Relaxed structures: Fm-3m Al(111) on C2/m TaSb2(20-1)

24 cells of Al(111) on 6 of TaSb2(20-1), with [01-1] along [010]; the film is strained by −1.0% and −2.1% in the plane and +1.4% along its normal. The learned potential PET-MAD placed the film on the substrate, for up to three pairs of terminations. DFT then relaxed up to 6 Å on each side of the interface, with the rest of the substrate held and the rest of the film rigid, and the same atoms of each slab alone.

The interface (Al144Sb72Ta36), relaxed in r2SCAN+rVV10:
252
Lattice="-11.0156 0 0 0 -14.4683 0 0 0 40.32" pbc="T T F"
Sb -7.349 -7.962 6.555
Sb -3.678 -7.962 6.555
Sb -0.006 -7.962 6.555
Sb -9.185 -0.728 6.555
Sb -5.513 -0.728 6.555
Sb -1.842 -0.728 6.555
Sb -7.348 -12.014 6.804
Sb -3.676 -12.014 6.804
Sb -0.004 -12.014 6.804
Sb -9.184 -4.779 6.804
Sb -5.512 -4.779 6.804
Sb -1.84 -4.779 6.804
Ta -9.186 -9.907 7.671
Ta -5.514 -9.907 7.671
Ta -1.842 -9.907 7.671
Ta -7.35 -2.673 7.671
Ta -3.678 -2.673 7.671
Ta -0.006 -2.673 7.671
Ta -7.347 -14.312 8.734
Ta -3.675 -14.312 8.734
Ta -0.004 -14.312 8.734
Ta -9.183 -7.077 8.734
Ta -5.511 -7.077 8.734
Ta -1.84 -7.077 8.734
Sb -9.185 -12.23 9.28
Sb -5.513 -12.23 9.28
Sb -1.841 -12.23 9.28
Sb -7.349 -4.996 9.28
Sb -3.677 -4.996 9.28
Sb -0.005 -4.996 9.28
Sb -7.346 -9.118 9.705
Sb -3.675 -9.118 9.705
Sb -0.003 -9.118 9.705
Sb -9.182 -1.884 9.705
Sb -5.51 -1.884 9.705
Sb -1.839 -1.884 9.705
Sb -9.18 -7.261 11.647
Sb -5.508 -7.261 11.647
Sb -1.836 -7.261 11.647
Sb -7.344 -0.027 11.647
Sb -3.672 -0.027 11.647
Sb 0 -0.027 11.647
Sb -9.18 -11.389 11.969
Sb -5.508 -11.389 11.969
Sb -1.836 -11.389 11.969
Sb -7.344 -4.155 11.969
Sb -3.672 -4.155 11.969
Sb 0 -4.155 11.969
Ta -7.344 -9.311 12.607
Ta -3.672 -9.311 12.607
Ta 0 -9.311 12.607
Ta -9.18 -2.077 12.607
Ta -5.508 -2.077 12.607
Ta -1.836 -2.077 12.607
Ta -9.18 -13.666 13.753
Ta -5.508 -13.666 13.753
Ta -1.836 -13.666 13.753
Ta -7.344 -6.432 13.753
Ta -3.672 -6.432 13.753
Ta 0 -6.432 13.753
Sb -7.344 -11.588 14.391
Sb -3.672 -11.588 14.391
Sb 0 -11.588 14.391
Sb -9.18 -4.354 14.391
Sb -5.508 -4.354 14.391
Sb -1.836 -4.354 14.391
Sb -9.18 -8.482 14.713
Sb -5.508 -8.482 14.713
Sb -1.836 -8.482 14.713
Sb -7.344 -1.248 14.713
Sb -3.672 -1.248 14.713
Sb 0 -1.248 14.713
Sb -9.189 -13.856 16.675
Sb -5.491 -13.856 16.695
Sb -1.844 -13.86 16.717
Sb -7.335 -6.621 16.675
Sb -3.663 -6.625 16.717
Sb -0.016 -6.622 16.696
Sb -7.34 -10.76 17.07
Sb -3.666 -10.773 17.107
Sb -0.009 -10.764 17.088
Sb -9.183 -3.526 17.07
Sb -5.499 -3.53 17.087
Sb -1.841 -3.539 17.107
Ta -9.18 -8.683 17.635
Ta -7.343 -1.449 17.634
Ta -5.502 -8.68 17.658
Ta -1.84 -8.676 17.684
Ta -3.667 -1.442 17.683
Ta -0.006 -1.446 17.659
Ta -7.349 -13.049 18.738
Ta -9.173 -5.815 18.739
Ta -11.011 -13.035 18.796
Ta -5.512 -5.801 18.795
Ta -3.672 -13.017 18.869
Ta -1.835 -5.782 18.871
Sb -9.162 -11.015 19.58
Sb -5.551 -10.988 19.603
Sb -1.811 -10.947 19.638
Sb -10.972 -3.753 19.604
Sb -7.361 -3.781 19.58
Sb -3.698 -3.713 19.637
Sb -10.988 -7.804 19.688
Sb -7.354 -7.799 19.658
Sb -3.688 -7.818 19.735
Sb -9.168 -0.565 19.658
Sb -5.535 -0.57 19.687
Sb -1.82 -0.584 19.735
Al -7.54 -13.163 21.799
Al -8.973 -5.929 21.801
Al -6.12 -5.927 21.849
Al -10.392 -13.161 21.85
Al -4.747 -13.165 21.975
Al -0.748 -5.931 21.978
Al -2.08 -13.159 22.161
Al -3.427 -10.762 22.193
Al -3.414 -5.925 22.158
Al -2.068 -3.528 22.19
Al -8.95 -10.765 22.301
Al -6.176 -10.759 22.29
Al -0.698 -10.752 22.267
Al -10.338 -8.376 22.294
Al -7.559 -8.37 22.294
Al -4.793 -8.368 22.312
Al -10.336 -3.525 22.289
Al -7.561 -3.53 22.301
Al -4.798 -3.518 22.268
Al -8.952 -1.136 22.294
Al -6.174 -1.141 22.295
Al -0.702 -1.134 22.313
Al -2.066 -8.347 22.37
Al -3.429 -1.114 22.368
Al -8.943 -13.967 24.494
Al -6.195 -13.963 24.503
Al -0.672 -13.961 24.54
Al -4.807 -11.581 24.548
Al -10.316 -6.729 24.503
Al -7.569 -6.732 24.494
Al -4.824 -6.727 24.539
Al -0.689 -4.347 24.548
Al -3.443 -13.952 24.564
Al -10.325 -11.598 24.56
Al -7.566 -11.606 24.565
Al -2.063 -11.559 24.563
Al -8.944 -9.168 24.609
Al -6.191 -9.162 24.609
Al -0.679 -9.15 24.615
Al -3.44 -9.149 24.604
Al -2.053 -6.718 24.564
Al -8.946 -4.372 24.565
Al -6.186 -4.364 24.56
Al -3.432 -4.326 24.562
Al -10.32 -1.927 24.609
Al -7.568 -1.934 24.609
Al -4.816 -1.916 24.615
Al -2.056 -1.915 24.604
Al -8.944 -12.374 26.909
Al -6.19 -12.374 26.909
Al -3.436 -12.374 26.909
Al -0.682 -12.374 26.909
Al -10.321 -9.962 26.909
Al -7.567 -9.962 26.909
Al -4.813 -9.962 26.909
Al -2.059 -9.962 26.909
Al -8.944 -7.551 26.909
Al -6.19 -7.551 26.909
Al -3.436 -7.551 26.909
Al -0.682 -7.551 26.909
Al -10.321 -5.139 26.909
Al -7.567 -5.139 26.909
Al -4.813 -5.139 26.909
Al -2.059 -5.139 26.909
Al -8.944 -2.728 26.909
Al -6.19 -2.728 26.909
Al -3.436 -2.728 26.909
Al -0.682 -2.728 26.909
Al -10.321 -0.317 26.909
Al -7.567 -0.317 26.909
Al -4.813 -0.317 26.909
Al -2.059 -0.317 26.909
Al -10.321 -13.178 29.238
Al -7.567 -13.178 29.238
Al -4.813 -13.178 29.238
Al -2.059 -13.178 29.238
Al -8.944 -10.766 29.238
Al -6.19 -10.766 29.238
Al -3.436 -10.766 29.238
Al -0.682 -10.766 29.238
Al -10.321 -8.355 29.238
Al -7.567 -8.355 29.238
Al -4.813 -8.355 29.238
Al -2.059 -8.355 29.238
Al -8.944 -5.943 29.238
Al -6.19 -5.943 29.238
Al -3.436 -5.943 29.238
Al -0.682 -5.943 29.238
Al -10.321 -3.532 29.238
Al -7.567 -3.532 29.238
Al -4.813 -3.532 29.238
Al -2.059 -3.532 29.238
Al -8.944 -1.121 29.238
Al -6.19 -1.121 29.238
Al -3.436 -1.121 29.238
Al -0.682 -1.121 29.238
Al -8.942 -13.994 31.561
Al -6.188 -13.994 31.561
Al -3.434 -13.994 31.561
Al -0.68 -13.994 31.561
Al -10.319 -11.582 31.561
Al -7.565 -11.582 31.561
Al -4.811 -11.582 31.561
Al -2.057 -11.582 31.561
Al -8.942 -9.171 31.561
Al -6.188 -9.171 31.561
Al -3.434 -9.171 31.561
Al -0.68 -9.171 31.561
Al -10.319 -6.76 31.561
Al -7.565 -6.76 31.561
Al -4.811 -6.76 31.561
Al -2.057 -6.76 31.561
Al -8.942 -4.348 31.561
Al -6.188 -4.348 31.561
Al -3.434 -4.348 31.561
Al -0.68 -4.348 31.561
Al -10.319 -1.937 31.561
Al -7.565 -1.937 31.561
Al -4.811 -1.937 31.561
Al -2.057 -1.937 31.561
Al -8.946 -12.398 33.901
Al -6.192 -12.398 33.901
Al -3.438 -12.398 33.901
Al -0.684 -12.398 33.901
Al -10.323 -9.987 33.901
Al -7.569 -9.987 33.901
Al -4.815 -9.987 33.901
Al -2.061 -9.987 33.901
Al -8.946 -7.575 33.901
Al -6.192 -7.575 33.901
Al -3.438 -7.575 33.901
Al -0.684 -7.575 33.901
Al -10.323 -5.164 33.901
Al -7.569 -5.164 33.901
Al -4.815 -5.164 33.901
Al -2.061 -5.164 33.901
Al -8.946 -2.752 33.901
Al -6.192 -2.752 33.901
Al -3.438 -2.752 33.901
Al -0.684 -2.752 33.901
Al -10.323 -0.341 33.901
Al -7.569 -0.341 33.901
Al -4.815 -0.341 33.901
Al -2.061 -0.341 33.901

The strained slab of Fm-3m Al(111) alone (Al144), relaxed in r2SCAN+rVV10:
144
Lattice="-11.0156 0 0 0 -14.4683 0 0 0 25.6" pbc="T T F"
Al -10.317 -13.183 6.972
Al -7.563 -13.183 6.972
Al -4.809 -13.183 6.972
Al -2.055 -13.183 6.972
Al -8.94 -10.772 6.972
Al -6.186 -10.772 6.972
Al -3.432 -10.772 6.972
Al -0.678 -10.772 6.972
Al -10.317 -8.361 6.972
Al -7.563 -8.361 6.972
Al -4.809 -8.361 6.972
Al -2.055 -8.361 6.972
Al -8.94 -5.949 6.972
Al -6.186 -5.949 6.972
Al -3.432 -5.949 6.972
Al -0.678 -5.949 6.972
Al -10.317 -3.538 6.972
Al -7.563 -3.538 6.972
Al -4.809 -3.538 6.972
Al -2.055 -3.538 6.972
Al -8.94 -1.127 6.972
Al -6.186 -1.127 6.972
Al -3.432 -1.127 6.972
Al -0.678 -1.127 6.972
Al -8.939 -13.994 9.313
Al -6.185 -13.994 9.313
Al -3.431 -13.994 9.313
Al -0.677 -13.994 9.313
Al -10.316 -11.583 9.313
Al -7.562 -11.583 9.313
Al -4.808 -11.583 9.313
Al -2.054 -11.583 9.313
Al -8.939 -9.171 9.313
Al -6.185 -9.171 9.313
Al -3.431 -9.171 9.313
Al -0.677 -9.171 9.313
Al -10.316 -6.76 9.313
Al -7.562 -6.76 9.313
Al -4.808 -6.76 9.313
Al -2.054 -6.76 9.313
Al -8.939 -4.349 9.313
Al -6.185 -4.349 9.313
Al -3.431 -4.349 9.313
Al -0.677 -4.349 9.313
Al -10.316 -1.937 9.313
Al -7.562 -1.937 9.313
Al -4.808 -1.937 9.313
Al -2.054 -1.937 9.313
Al -8.942 -12.394 11.636
Al -6.188 -12.394 11.636
Al -3.434 -12.394 11.636
Al -0.681 -12.394 11.636
Al -10.319 -9.982 11.636
Al -7.565 -9.982 11.636
Al -4.811 -9.982 11.636
Al -2.058 -9.982 11.636
Al -8.942 -7.571 11.636
Al -6.188 -7.571 11.636
Al -3.434 -7.571 11.636
Al -0.681 -7.571 11.636
Al -10.319 -5.16 11.636
Al -7.565 -5.16 11.636
Al -4.811 -5.16 11.636
Al -2.058 -5.16 11.636
Al -8.942 -2.748 11.636
Al -6.188 -2.748 11.636
Al -3.434 -2.748 11.636
Al -0.681 -2.748 11.636
Al -10.319 -0.337 11.636
Al -7.565 -0.337 11.636
Al -4.811 -0.337 11.636
Al -2.058 -0.337 11.636
Al -10.319 -13.198 13.965
Al -7.565 -13.198 13.965
Al -4.811 -13.198 13.965
Al -2.058 -13.198 13.965
Al -8.942 -10.786 13.965
Al -6.188 -10.786 13.965
Al -3.434 -10.786 13.965
Al -0.681 -10.786 13.965
Al -10.319 -8.375 13.965
Al -7.565 -8.375 13.965
Al -4.811 -8.375 13.965
Al -2.058 -8.375 13.965
Al -8.942 -5.963 13.965
Al -6.188 -5.963 13.965
Al -3.434 -5.963 13.965
Al -0.681 -5.963 13.965
Al -10.319 -3.552 13.965
Al -7.565 -3.552 13.965
Al -4.811 -3.552 13.965
Al -2.058 -3.552 13.965
Al -8.942 -1.141 13.965
Al -6.188 -1.141 13.965
Al -3.434 -1.141 13.965
Al -0.681 -1.141 13.965
Al -8.94 -14.014 16.288
Al -6.186 -14.014 16.288
Al -3.432 -14.014 16.288
Al -0.678 -14.014 16.288
Al -10.317 -11.602 16.288
Al -7.563 -11.602 16.288
Al -4.809 -11.602 16.288
Al -2.055 -11.602 16.288
Al -8.94 -9.191 16.288
Al -6.186 -9.191 16.288
Al -3.432 -9.191 16.288
Al -0.678 -9.191 16.288
Al -10.317 -6.78 16.288
Al -7.563 -6.78 16.288
Al -4.809 -6.78 16.288
Al -2.055 -6.78 16.288
Al -8.94 -4.368 16.288
Al -6.186 -4.368 16.288
Al -3.432 -4.368 16.288
Al -0.678 -4.368 16.288
Al -10.317 -1.957 16.288
Al -7.563 -1.957 16.288
Al -4.809 -1.957 16.288
Al -2.055 -1.957 16.288
Al -8.944 -12.418 18.628
Al -6.19 -12.418 18.628
Al -3.436 -12.418 18.628
Al -0.682 -12.418 18.628
Al -10.321 -10.007 18.628
Al -7.567 -10.007 18.628
Al -4.813 -10.007 18.628
Al -2.059 -10.007 18.628
Al -8.944 -7.595 18.628
Al -6.19 -7.595 18.628
Al -3.436 -7.595 18.628
Al -0.682 -7.595 18.628
Al -10.321 -5.184 18.628
Al -7.567 -5.184 18.628
Al -4.813 -5.184 18.628
Al -2.059 -5.184 18.628
Al -8.944 -2.773 18.628
Al -6.19 -2.773 18.628
Al -3.436 -2.773 18.628
Al -0.682 -2.773 18.628
Al -10.321 -0.361 18.628
Al -7.567 -0.361 18.628
Al -4.813 -0.361 18.628
Al -2.059 -0.361 18.628
